Relaxed crystal structures

Co2NiGe (F-43m), relaxed in r2SCAN:
{"group": "F-43m", "cell": {"a": 5.7}, "sites": [["Ge", "4a", 0, 0, 0], ["Co", "4b", 0.5, 0.5, 0.5], ["Co", "4c", 0.25, 0.25, 0.25], ["Ni", "4d", 0.75, 0.75, 0.75]]}
